Relaxed structures: R-3c Zr3O(10-11) on P4/nmm Ba2OTe(001)

4 cells of Zr3O(10-11) on 5 of Ba2OTe(001), with [1-210] along [120]; the film is strained by +3.8% and −0.1% in the plane and −1.6% along its normal. The learned potential PET-MAD placed the film on the substrate, for up to three pairs of terminations. DFT then relaxed up to 6 Å on each side of the interface, with the rest of the substrate held and the rest of the film rigid, and the same atoms of each slab alone.

The interface (40 Ba, 40 O, 20 Te and 60 Zr atoms), relaxed in r2SCAN+rVV10:
160
Lattice="5.0417 10.0835 0 -10.0835 5.0417 0 0 0 43.2" pbc="T T F"
Ba -5.038 2.524 7.052
Ba 0.003 2.524 7.052
Ba -5.038 7.565 7.052
Ba 0.003 7.565 7.052
Ba -5.038 12.607 7.052
Te -7.561 5.045 7.374
Te -2.519 5.045 7.374
Te 2.523 5.045 7.374
Te -2.519 10.087 7.374
Te 2.523 10.087 7.374
O -5.037 2.526 9.432
O 0.005 2.526 9.432
O -5.037 7.567 9.432
O 0.005 7.567 9.432
O -5.037 12.609 9.432
Ba -2.528 2.521 10.333
Ba -5.048 5.042 10.338
Ba -0.006 5.042 10.338
Ba -7.57 7.563 10.333
Ba -2.528 7.563 10.333
Ba 2.514 7.563 10.333
Ba -5.048 10.083 10.338
Ba -0.006 10.083 10.338
Ba 5.036 10.083 10.338
Ba -2.528 12.605 10.333
O -7.563 5.042 11.214
O -2.521 5.042 11.214
O 2.521 5.042 11.214
O -2.521 10.084 11.214
O 2.521 10.084 11.214
Te -5.042 2.521 13.299
Te 0 2.521 13.299
Te -5.042 7.563 13.299
Te 0 7.563 13.299
Te -5.042 12.604 13.299
Ba -7.563 5.042 13.653
Ba -2.521 5.042 13.653
Ba 2.521 5.042 13.653
Ba -2.521 10.084 13.653
Ba 2.521 10.084 13.653
Ba -5.042 2.521 16.967
Ba 0 2.521 16.967
Ba -5.042 7.563 16.967
Ba 0 7.563 16.967
Ba -5.042 12.604 16.967
Te -7.563 5.042 17.322
Te -2.521 5.042 17.322
Te 2.521 5.042 17.322
Te -2.521 10.084 17.322
Te 2.521 10.084 17.322
O -5.042 2.521 19.406
O 0 2.521 19.406
O -5.042 7.563 19.406
O 0 7.563 19.406
O -5.042 12.604 19.406
Ba 2.529 7.62 20.247
Ba -5.039 10.085 20.196
Ba -2.519 2.499 20.288
Ba -10.059 5.042 20.292
Ba -5.029 5.027 20.29
Ba 0.023 5.038 20.271
Ba -7.55 7.539 20.317
Ba -2.52 7.538 20.288
Ba -2.517 12.572 20.256
Ba -0.006 10.078 20.37
O -7.532 4.987 21.137
O -7.542 10.113 21.062
O -2.493 5.011 21.184
O -2.546 10.012 21.18
O 2.541 10.119 21.226
Te -5.008 12.661 22.993
Te -0.05 12.488 23.23
Te -5.184 7.458 23.361
Te 0.065 7.56 23.404
Te 0.237 2.554 23.468
Ba -7.393 10.245 23.502
Ba -7.51 4.915 23.622
Ba -2.443 5.026 23.645
Ba -2.789 10.046 23.661
Ba 2.625 10.093 23.752
Zr -5.261 12.918 25.925
Zr -4.108 2.881 25.96
Zr -7.832 7.851 25.984
Zr -1.361 7.875 26.041
O -4.141 5.038 26.117
O 2.097 5.015 26.136
O 4.632 10.046 26.08
O -1.593 10.096 26.146
Zr -0.719 2.214 26.428
Zr -4.528 7.256 26.383
Zr 1.752 7.219 26.483
Zr -1.908 12.258 26.562
Zr -8.666 5.017 27.274
Zr -2.343 5.047 27.287
Zr -6.14 10.086 27.258
Zr 0.218 10.065 27.334
Zr -5.491 4.696 27.846
Zr 3.358 9.662 27.842
Zr 0.825 4.625 27.871
Zr -2.944 9.672 27.857
O -1.025 3.483 28.296
O -4.786 8.548 28.264
O 1.541 8.518 28.33
O -2.272 13.591 28.324
Zr -2.92 2.414 28.793
Zr -0.356 7.449 28.821
Zr -6.68 7.478 28.779
Zr -4.159 12.5 28.799
Zr -3.523 6.993 29.45
Zr 0.252 1.936 29.452
Zr 2.801 6.976 29.467
Zr -0.995 12.039 29.486
Zr -7.559 4.751 30.248
Zr -5.027 9.779 30.245
Zr -1.262 4.734 30.262
Zr 1.286 9.78 30.269
O -7.88 6.998 30.637
O -1.582 6.995 30.649
O -5.351 12.033 30.654
O 0.95 12.037 30.658
Zr -4.377 4.19 31.046
Zr 1.925 4.19 31.046
Zr -1.856 9.231 31.046
Zr 4.446 9.231 31.046
Zr -2.119 1.948 31.789
Zr -5.901 6.99 31.789
Zr 0.401 6.99 31.789
Zr -3.38 12.032 31.789
Zr -9.046 6.484 32.514
Zr -2.744 6.484 32.514
Zr -6.525 11.526 32.514
Zr -0.223 11.526 32.514
O -4.666 5.397 32.909
O 1.636 5.397 32.909
O -2.145 10.439 32.909
O 4.157 10.439 32.909
Zr -6.602 4.279 33.296
Zr -0.3 4.279 33.296
Zr -4.081 9.321 33.296
Zr 2.221 9.321 33.296
Zr -3.419 3.836 34.163
Zr -7.2 8.878 34.163
Zr -0.898 8.878 34.163
Zr -4.679 13.919 34.163
Zr -1.18 1.57 34.784
Zr -4.961 6.612 34.784
Zr 1.341 6.612 34.784
Zr -2.441 11.653 34.784
O -1.409 3.778 35.247
O -5.19 8.82 35.247
O 1.112 8.82 35.247
O -2.67 13.861 35.247
Zr -8.093 6.057 35.423
Zr -1.791 6.057 35.423
Zr -5.572 11.098 35.423
Zr 0.73 11.098 35.423
Zr -5.787 4.027 36.198
Zr 0.515 4.027 36.198
Zr -3.266 9.069 36.198
Zr 3.036 9.069 36.198

The strained slab of R-3c Zr3O(10-11) alone (20 O and 60 Zr atoms), relaxed in r2SCAN+rVV10:
80
Lattice="5.0417 10.0835 0 -10.0835 5.0417 0 0 0 24" pbc="T T F"
Zr -3.987 3.039 6.809
Zr -7.768 8.081 6.809
Zr -1.466 8.081 6.809
Zr -5.247 13.122 6.809
O -4.081 5.108 7.061
O 2.221 5.108 7.061
O -1.561 10.15 7.061
O 4.742 10.15 7.061
Zr -0.652 2.16 7.427
Zr -4.433 7.202 7.427
Zr 1.869 7.202 7.427
Zr -1.912 12.244 7.427
Zr -8.52 5.076 8.171
Zr -2.218 5.076 8.171
Zr -5.999 10.118 8.171
Zr 0.303 10.118 8.171
Zr -5.375 4.631 8.837
Zr 0.927 4.631 8.837
Zr -2.854 9.672 8.837
Zr 3.448 9.672 8.837
O -0.952 3.501 9.208
O -4.733 8.543 9.208
O 1.569 8.543 9.208
O -2.212 13.585 9.208
Zr -2.896 2.43 9.659
Zr -6.678 7.471 9.659
Zr -0.376 7.471 9.659
Zr -4.157 12.513 9.659
Zr 0.286 1.935 10.392
Zr -3.495 6.977 10.392
Zr 2.807 6.977 10.392
Zr -0.974 12.019 10.392
Zr -7.527 4.736 11.153
Zr -1.224 4.736 11.153
Zr -5.006 9.778 11.153
Zr 1.297 9.778 11.153
O -7.823 6.975 11.553
O -1.521 6.975 11.553
O -5.303 12.017 11.553
O 1 12.017 11.553
Zr -4.332 4.163 11.96
Zr 1.97 4.163 11.96
Zr -1.811 9.205 11.96
Zr 4.491 9.205 11.96
Zr -2.075 1.922 12.703
Zr -5.856 6.963 12.703
Zr 0.446 6.963 12.703
Zr -3.335 12.005 12.703
Zr -9.001 6.457 13.428
Zr -2.699 6.457 13.428
Zr -6.48 11.499 13.428
Zr -0.178 11.499 13.428
O -4.621 5.37 13.823
O 1.681 5.37 13.823
O -2.1 10.412 13.823
O 4.202 10.412 13.823
Zr -6.557 4.253 14.21
Zr -0.255 4.253 14.21
Zr -4.036 9.294 14.21
Zr 2.266 9.294 14.21
Zr -3.374 3.809 15.077
Zr -7.155 8.851 15.077
Zr -0.853 8.851 15.077
Zr -4.634 13.893 15.077
Zr -1.135 1.543 15.698
Zr -4.916 6.585 15.698
Zr 1.386 6.585 15.698
Zr -2.396 11.627 15.698
O -1.364 3.751 16.162
O -5.145 8.793 16.162
O 1.157 8.793 16.162
O -2.625 13.835 16.162
Zr -8.048 6.03 16.337
Zr -1.746 6.03 16.337
Zr -5.527 11.072 16.337
Zr 0.775 11.072 16.337
Zr -5.742 4.001 17.112
Zr 0.56 4.001 17.112
Zr -3.221 9.043 17.112
Zr 3.081 9.043 17.112

The interface (40 Ba, 40 O, 20 Te and 60 Zr atoms), relaxed in r2SCAN+rVV10:
160
Lattice="5.0417 10.0835 0 -10.0835 5.0417 0 0 0 43.2" pbc="T T F"
Ba -5.038 2.524 7.057
Ba 0.003 2.524 7.057
Ba -5.038 7.565 7.057
Ba 0.003 7.565 7.057
Ba -5.038 12.607 7.057
Te -7.561 5.045 7.378
Te -2.519 5.045 7.378
Te 2.523 5.045 7.378
Te -2.519 10.087 7.378
Te 2.523 10.087 7.378
O -5.037 2.526 9.437
O 0.005 2.526 9.437
O -5.037 7.567 9.437
O 0.005 7.567 9.437
O -5.037 12.609 9.437
Ba -2.528 2.521 10.338
Ba -5.048 5.042 10.343
Ba -0.006 5.042 10.343
Ba -7.57 7.563 10.338
Ba -2.528 7.563 10.338
Ba 2.514 7.563 10.338
Ba -5.048 10.083 10.343
Ba -0.006 10.083 10.343
Ba 5.036 10.083 10.343
Ba -2.528 12.605 10.338
O -7.563 5.042 11.219
O -2.521 5.042 11.219
O 2.521 5.042 11.219
O -2.521 10.084 11.219
O 2.521 10.084 11.219
Te -5.042 2.521 13.304
Te 0 2.521 13.304
Te -5.042 7.563 13.304
Te 0 7.563 13.304
Te -5.042 12.604 13.304
Ba -7.563 5.042 13.658
Ba -2.521 5.042 13.658
Ba 2.521 5.042 13.658
Ba -2.521 10.084 13.658
Ba 2.521 10.084 13.658
Ba -5.042 2.521 16.972
Ba 0 2.521 16.972
Ba -5.042 7.563 16.972
Ba 0 7.563 16.972
Ba -5.042 12.604 16.972
Te -7.563 5.042 17.326
Te -2.521 5.042 17.326
Te 2.521 5.042 17.326
Te -2.521 10.084 17.326
Te 2.521 10.084 17.326
O -5.042 2.521 19.411
O 0 2.521 19.411
O -5.042 7.563 19.411
O 0 7.563 19.411
O -5.042 12.604 19.411
Ba -5.024 10.08 20.218
Ba -2.517 12.657 20.247
Ba -2.52 2.497 20.28
Ba -5.014 5.039 20.349
Ba 0.015 5.019 20.292
Ba -7.561 7.512 20.291
Ba 2.522 7.562 20.303
Ba -0.005 10.089 20.256
Ba -2.509 7.52 20.367
Ba 5.028 10.083 20.371
O -7.535 10.063 21.124
O -2.507 10.085 21.108
O -7.548 5.039 21.25
O -2.484 4.972 21.196
O 2.492 10.045 21.251
Te -5.056 2.549 23
Te 0.073 2.484 23.177
Te -5.089 12.629 23.168
Te -4.797 7.506 23.477
Te -0.152 7.516 23.525
Ba -2.554 10.267 23.534
Ba -7.411 9.99 23.569
Ba -2.411 4.856 23.701
Ba 2.352 10.148 23.734
Ba -7.575 4.947 23.791
Zr -4.962 2.627 25.898
Zr 1.166 2.63 25.912
Zr -2.455 7.681 25.9
Zr -6.103 12.755 25.945
Zr -5.633 7.05 26.387
Zr 0.734 7.017 26.448
Zr -1.823 2.031 26.726
Zr -3.062 12.06 26.712
O -7.714 6.056 26.781
O -1.413 6.05 26.839
O -5.151 11.089 26.939
O 1.137 11.072 26.853
Zr -9.608 4.887 27.338
Zr -3.335 4.946 27.322
Zr -7.085 9.994 27.319
Zr -0.77 9.953 27.324
Zr -6.444 4.518 27.963
Zr -0.122 4.519 27.983
Zr -3.891 9.476 28.002
Zr 2.401 9.504 28.008
Zr -7.92 7.289 28.746
Zr -4.161 2.248 28.798
Zr -1.572 7.266 28.769
Zr -5.387 12.303 28.851
O 1.842 4.449 29.203
O -4.471 4.463 29.192
O -1.917 9.463 29.22
O 4.38 9.483 29.23
Zr -0.931 1.594 29.616
Zr -4.735 6.678 29.578
Zr 1.578 6.669 29.584
Zr -2.187 11.668 29.616
Zr -8.717 4.407 30.331
Zr -2.435 4.41 30.316
Zr -6.238 9.458 30.333
Zr 0.084 9.457 30.342
Zr -5.585 3.968 31.074
Zr 0.708 3.959 31.07
Zr -3.071 8.983 31.076
Zr 3.236 8.994 31.094
O -1.248 2.849 31.49
O -5.029 7.891 31.49
O 1.273 7.891 31.49
O -2.509 12.932 31.49
Zr -3.216 1.73 31.867
Zr -6.997 6.772 31.867
Zr -0.695 6.772 31.867
Zr -4.476 11.814 31.867
Zr -0.06 1.28 32.657
Zr -3.841 6.322 32.657
Zr 2.461 6.322 32.657
Zr -1.32 11.364 32.657
Zr -7.864 4.081 33.353
Zr -1.562 4.081 33.353
Zr -5.343 9.123 33.353
Zr 0.959 9.123 33.353
O -8.136 6.241 33.791
O -1.834 6.241 33.791
O -5.615 11.283 33.791
O 0.687 11.283 33.791
Zr -4.562 3.378 34.169
Zr -8.344 8.42 34.169
Zr -2.041 8.42 34.169
Zr -5.823 13.462 34.169
Zr -6.104 6.175 34.883
Zr 0.198 6.175 34.883
Zr -3.583 11.216 34.883
Zr 2.719 11.216 34.883
Zr -9.372 5.615 35.614
Zr -3.07 5.615 35.614
Zr -6.851 10.657 35.614
Zr -0.549 10.657 35.614
O -4.955 4.67 35.98
O 1.347 4.67 35.98
O -2.434 9.712 35.98
O 3.868 9.712 35.98
Zr -6.69 3.496 36.152
Zr -0.388 3.496 36.152
Zr -4.169 8.537 36.152
Zr 2.133 8.537 36.152

The strained slab of R-3c Zr3O(10-11) alone (20 O and 60 Zr atoms), relaxed in r2SCAN+rVV10:
80
Lattice="5.0417 10.0835 0 -10.0835 5.0417 0 0 0 24" pbc="T T F"
Zr -4.931 2.71 6.894
Zr -8.711 7.749 6.894
Zr -2.418 7.736 6.897
Zr -6.201 12.781 6.898
Zr -1.794 1.925 7.568
Zr -5.567 6.961 7.565
Zr 0.73 6.967 7.57
Zr -3.058 12.013 7.573
O -7.692 6.065 7.815
O -1.387 6.058 7.819
O -5.169 11.101 7.818
O 1.13 11.107 7.815
Zr -9.57 4.898 8.257
Zr -3.264 4.895 8.262
Zr -7.048 9.938 8.261
Zr -0.749 9.941 8.257
Zr -6.386 4.459 8.977
Zr -0.083 4.458 8.976
Zr -3.866 9.5 8.976
Zr 2.434 9.501 8.976
Zr -4.088 2.224 9.738
Zr -7.865 7.266 9.737
Zr -1.564 7.266 9.739
Zr -5.348 12.308 9.74
O -4.4 4.423 10.175
O 1.902 4.423 10.175
O -1.88 9.465 10.173
O 4.422 9.465 10.173
Zr -0.9 1.585 10.552
Zr -4.68 6.627 10.553
Zr 1.622 6.626 10.554
Zr -2.16 11.668 10.554
Zr -8.691 4.393 11.29
Zr -2.388 4.393 11.292
Zr -6.17 9.435 11.292
Zr 0.133 9.435 11.29
Zr -5.541 3.931 12.042
Zr 0.761 3.93 12.042
Zr -3.02 8.972 12.042
Zr 3.282 8.973 12.042
O -1.202 2.825 12.447
O -4.983 7.867 12.447
O 1.319 7.867 12.447
O -2.462 12.909 12.447
Zr -3.17 1.707 12.824
Zr -6.951 6.749 12.824
Zr -0.649 6.749 12.824
Zr -4.43 11.791 12.824
Zr -0.013 1.257 13.614
Zr -3.795 6.299 13.614
Zr 2.507 6.299 13.614
Zr -1.274 11.341 13.614
Zr -7.818 4.058 14.31
Zr -1.516 4.058 14.31
Zr -5.297 9.1 14.31
Zr 1.005 9.1 14.31
O -8.09 6.218 14.748
O -1.788 6.218 14.748
O -5.569 11.26 14.748
O 0.733 11.26 14.748
Zr -4.516 3.355 15.126
Zr -8.297 8.397 15.126
Zr -1.995 8.397 15.126
Zr -5.776 13.438 15.126
Zr -6.058 6.152 15.84
Zr 0.244 6.152 15.84
Zr -3.537 11.193 15.84
Zr 2.765 11.193 15.84
Zr -9.326 5.592 16.571
Zr -3.024 5.592 16.571
Zr -6.805 10.634 16.571
Zr -0.503 10.634 16.571
O -4.909 4.647 16.938
O 1.393 4.647 16.938
O -2.388 9.688 16.938
O 3.914 9.688 16.938
Zr -6.644 3.472 17.109
Zr -0.342 3.472 17.109
Zr -4.123 8.514 17.109
Zr 2.179 8.514 17.109

The interface (40 Ba, 40 O, 20 Te and 60 Zr atoms), relaxed in r2SCAN+rVV10:
160
Lattice="5.0417 10.0835 0 -10.0835 5.0417 0 0 0 43.2" pbc="T T F"
Ba -5.038 2.524 6.921
Ba 0.003 2.524 6.921
Ba -5.038 7.565 6.921
Ba 0.003 7.565 6.921
Ba -5.038 12.607 6.921
Te -7.561 5.045 7.243
Te -2.519 5.045 7.243
Te 2.523 5.045 7.243
Te -2.519 10.087 7.243
Te 2.523 10.087 7.243
O -5.037 2.526 9.301
O 0.005 2.526 9.301
O -5.037 7.567 9.301
O 0.005 7.567 9.301
O -5.037 12.609 9.301
Ba -2.528 2.521 10.203
Ba -5.048 5.042 10.207
Ba -0.006 5.042 10.207
Ba -7.57 7.563 10.203
Ba -2.528 7.563 10.203
Ba 2.514 7.563 10.203
Ba -5.048 10.083 10.207
Ba -0.006 10.083 10.207
Ba 5.036 10.083 10.207
Ba -2.528 12.605 10.203
O -7.563 5.042 11.084
O -2.521 5.042 11.084
O 2.521 5.042 11.084
O -2.521 10.084 11.084
O 2.521 10.084 11.084
Te -5.042 2.521 13.168
Te 0 2.521 13.168
Te -5.042 7.563 13.168
Te 0 7.563 13.168
Te -5.042 12.604 13.168
Ba -7.563 5.042 13.522
Ba -2.521 5.042 13.522
Ba 2.521 5.042 13.522
Ba -2.521 10.084 13.522
Ba 2.521 10.084 13.522
Ba -5.042 2.521 16.837
Ba 0 2.521 16.837
Ba -5.042 7.563 16.837
Ba 0 7.563 16.837
Ba -5.042 12.604 16.837
Te -7.563 5.042 17.191
Te -2.521 5.042 17.191
Te 2.521 5.042 17.191
Te -2.521 10.084 17.191
Te 2.521 10.084 17.191
O -5.042 2.521 19.275
O 0 2.521 19.275
O -5.042 7.563 19.275
O 0 7.563 19.275
O -5.042 12.604 19.275
Ba -10.08 5.041 20.106
Ba -5.064 5.035 20.107
Ba 2.528 7.526 20.116
Ba -2.502 7.604 20.126
Ba -2.515 2.546 20.16
Ba -0.016 5.039 20.157
Ba -7.58 7.583 20.196
Ba -5.018 10.086 20.22
Ba 0.03 10.096 20.173
Ba -2.514 12.576 20.152
O -2.561 5.138 20.935
O -7.587 5.029 21.019
O 2.545 10.041 21.049
O -7.533 10.089 21.041
O -2.47 10.077 21.151
Te -4.961 12.529 22.946
Te -4.877 2.589 22.977
Te -0.109 2.653 23.089
Te -0.005 7.517 23.091
Ba -2.638 5.065 23.422
Ba -7.681 4.926 23.463
Te -5.266 7.554 23.55
Ba 2.648 10 23.463
Ba 2.454 5.123 23.553
Ba -2.271 10.212 23.652
O -8.94 6.392 25.709
O -2.674 6.488 25.659
O -0.448 11.33 25.725
O -6.632 11.498 25.652
Zr -0.804 7.199 25.937
Zr -4.715 12.275 25.945
Zr -3.601 2.186 25.953
Zr -7.155 7.264 25.977
Zr -0.427 2.7 26.334
Zr -4.107 7.761 26.554
Zr -1.647 12.747 26.644
Zr 2.196 7.718 26.699
Zr -2.622 4.931 27.214
Zr -8.929 4.952 27.245
Zr -0.129 9.939 27.232
Zr -6.429 10.021 27.244
O -2.311 2.638 27.635
O -6.012 7.743 27.726
O -3.586 12.761 27.743
O 0.239 7.694 27.765
Zr -5.773 5.438 28.104
Zr 0.514 5.41 28.093
Zr -3.286 10.475 28.118
Zr 3.05 10.472 28.079
Zr -4.281 2.674 28.881
Zr -7.995 7.729 28.889
Zr -1.724 7.724 28.904
Zr -5.534 12.779 28.903
Zr -1.136 3.133 29.501
Zr -4.896 8.192 29.58
Zr 1.38 8.197 29.622
Zr -2.411 13.239 29.605
O 0.805 4.238 29.992
O -5.484 4.265 30.008
O -2.957 9.301 30.016
O 3.328 9.314 30.016
Zr -3.513 5.341 30.407
Zr -9.841 5.36 30.421
Zr -7.317 10.39 30.412
Zr -1.007 10.398 30.414
Zr -6.678 5.824 31.156
Zr -0.376 5.824 31.156
Zr -4.157 10.865 31.156
Zr 2.145 10.865 31.156
Zr -5.188 3.032 31.884
Zr 1.114 3.032 31.884
Zr -2.667 8.074 31.884
Zr 3.635 8.074 31.884
O -8.671 5.855 32.273
O -2.369 5.855 32.273
O -6.151 10.897 32.273
O 0.152 10.897 32.273
Zr -2.077 3.624 32.738
Zr -5.859 8.666 32.738
Zr 0.444 8.666 32.738
Zr -3.338 13.708 32.738
Zr -0.604 0.83 33.453
Zr -4.386 5.871 33.453
Zr 1.917 5.871 33.453
Zr -1.865 10.913 33.453
Zr -7.599 6.383 34.169
Zr -1.296 6.383 34.169
Zr -5.078 11.425 34.169
Zr 1.224 11.425 34.169
O -1.843 2.396 34.622
O -5.624 7.438 34.622
O 0.678 7.438 34.622
O -3.103 12.48 34.622
Zr -6.096 3.559 34.993
Zr 0.206 3.559 34.993
Zr -3.575 8.601 34.993
Zr 2.727 8.601 34.993
Zr -2.947 4.159 35.646
Zr -6.728 9.201 35.646
Zr -0.426 9.201 35.646
Zr -4.207 14.242 35.646
Zr -1.663 1.129 36.344
Zr -5.445 6.171 36.344
Zr 0.857 6.171 36.344
Zr -2.924 11.212 36.344

The strained slab of R-3c Zr3O(10-11) alone (20 O and 60 Zr atoms), relaxed in r2SCAN+rVV10:
80
Lattice="5.0417 10.0835 0 -10.0835 5.0417 0 0 0 24" pbc="T T F"
O -9.092 6.518 6.585
O -2.789 6.518 6.585
O -6.571 11.559 6.585
O -0.269 11.559 6.585
Zr -3.45 2.065 7.027
Zr -7.231 7.107 7.027
Zr -0.929 7.107 7.027
Zr -4.71 12.148 7.027
Zr -0.327 2.694 7.634
Zr -4.109 7.736 7.634
Zr 2.193 7.736 7.634
Zr -1.588 12.778 7.634
Zr -9.024 4.925 8.114
Zr -2.722 4.925 8.114
Zr -6.503 9.966 8.114
Zr -0.201 9.966 8.114
O -2.3 2.665 8.739
O -6.082 7.706 8.739
O 0.22 7.706 8.739
O -3.561 12.748 8.739
Zr -5.779 5.446 9.183
Zr 0.523 5.446 9.183
Zr -3.258 10.487 9.183
Zr 3.044 10.487 9.183
Zr -4.32 2.685 9.897
Zr -8.102 7.726 9.897
Zr -1.799 7.727 9.897
Zr -5.581 12.768 9.897
Zr -1.183 3.193 10.608
Zr -4.964 8.235 10.608
Zr 1.338 8.235 10.608
Zr -2.444 13.277 10.608
O -5.5 4.277 11.063
O 0.802 4.277 11.063
O -2.979 9.319 11.063
O 3.323 9.319 11.063
Zr -9.831 5.381 11.45
Zr -3.529 5.381 11.45
Zr -7.31 10.423 11.45
Zr -1.008 10.423 11.45
Zr -6.69 5.859 12.196
Zr -0.388 5.859 12.196
Zr -4.169 10.901 12.196
Zr 2.133 10.901 12.196
Zr -5.2 3.067 12.925
Zr 1.102 3.068 12.925
Zr -2.679 8.109 12.925
Zr 3.623 8.109 12.925
O -8.683 5.89 13.313
O -2.381 5.89 13.313
O -6.162 10.932 13.313
O 0.14 10.932 13.313
Zr -2.089 3.66 13.778
Zr -5.87 8.702 13.778
Zr 0.432 8.702 13.778
Zr -3.35 13.743 13.778
Zr -0.616 0.865 14.494
Zr -4.397 5.907 14.494
Zr 1.905 5.907 14.494
Zr -1.877 10.949 14.494
Zr -7.611 6.419 15.209
Zr -1.308 6.419 15.209
Zr -5.09 11.461 15.209
Zr 1.213 11.461 15.209
O -1.855 2.432 15.663
O -5.636 7.473 15.663
O 0.666 7.474 15.663
O -3.115 12.515 15.663
Zr -6.108 3.595 16.033
Zr 0.194 3.595 16.033
Zr -3.587 8.636 16.033
Zr 2.715 8.636 16.033
Zr -2.959 4.195 16.686
Zr -6.74 9.236 16.686
Zr -0.438 9.236 16.686
Zr -4.219 14.278 16.686
Zr -1.675 1.165 17.385
Zr -5.456 6.206 17.385
Zr 0.846 6.206 17.385
Zr -2.936 11.248 17.385
